Relaxed surfaces of GeHgMgS4 (I-4)

Miller indices refer to the conventional cell with roughly a = 5.6 Å, c = 10.7 Å. A slab's termination, or an adsorbate's site, needn't be the most stable one. Unless it was free, the lattice is the bulk crystal's, which may come from another functional.

A (110) slab (12 Ge, 12 Hg, 12 Mg and 48 S atoms), relaxed in r2SCAN with the first 26 atoms held:
84
Lattice="7.759 0 0 0 10.8992 0 0 0 37.5969" pbc="T T F"
S 3.759 4.046 15.134
S 7.639 9.496 15.134
S 1.725 1.404 16.738
S 5.604 6.853 16.738
Ge 0 0 16.859
Hg 3.879 0 16.859
Hg 0 5.45 16.859
Ge 3.879 5.45 16.859
S 6.034 1.404 16.979
S 2.155 6.853 16.979
S 4 4.046 18.583
S 0.12 9.496 18.583
Mg 1.94 2.725 18.798
Mg 5.819 8.174 18.798
S 7.639 4.046 19.014
S 3.759 9.496 19.014
S 5.604 1.404 20.618
S 1.725 6.853 20.618
Hg 0 0 20.738
Ge 3.879 0 20.738
Ge 0 5.45 20.738
Hg 3.879 5.45 20.738
S 2.155 1.404 20.859
S 6.034 6.853 20.859
S 0.12 4.046 22.463
S 4 9.496 22.463
S 4.384 3.838 7.332
S 1.168 9.363 7.646
S 6.502 1.459 8.23
Hg 4.17 1.339 8.614
S 2.331 6.468 8.669
Ge 0.267 0.003 8.805
S 1.823 1.674 9.019
Ge 4.107 5.093 8.99
S 5.673 6.785 8.982
Hg 0.112 5.733 9.307
Mg 2.066 8.628 9.802
S 0.043 9.675 10.817
S 4.114 3.97 10.941
Mg 5.852 8.167 10.993
Mg 1.993 2.798 11.141
S 3.936 9.676 11.057
S 7.649 4.043 11.277
S 5.581 1.387 12.841
S 1.75 6.861 12.816
Hg 7.746 0.049 13.04
Hg 3.939 5.452 12.97
Ge 7.757 5.458 12.972
Ge 3.851 10.876 12.951
S 2.157 1.393 13.149
S 6.068 6.904 13.101
S 0.121 4.065 14.705
S 3.999 9.479 14.675
Mg 5.816 2.72 14.901
Mg 1.939 8.168 14.905
Mg 5.82 2.718 22.692
Mg 1.943 8.17 22.696
S 3.76 4.029 22.922
S 7.638 9.515 22.892
S 5.602 6.843 24.448
S 1.691 1.454 24.496
Ge 0.002 0.008 24.625
Hg 3.82 0.002 24.626
Ge 3.908 5.426 24.646
Hg 0.013 5.499 24.557
S 6.009 1.412 24.781
S 2.178 6.837 24.755
S 0.11 9.492 26.32
S 3.823 4.227 26.54
Mg 5.766 8.248 26.456
Mg 1.907 2.717 26.604
S 3.645 9.42 26.656
S 7.716 4.225 26.78
Mg 5.693 3.178 27.794
Hg 7.647 0.284 28.289
S 2.086 1.335 28.615
S 5.936 7.124 28.578
Ge 3.652 10.543 28.607
Ge 7.492 5.453 28.792
S 5.428 1.018 28.928
Hg 3.589 6.789 28.983
S 1.257 6.908 29.367
S 6.591 3.913 29.951
S 3.375 9.288 30.265
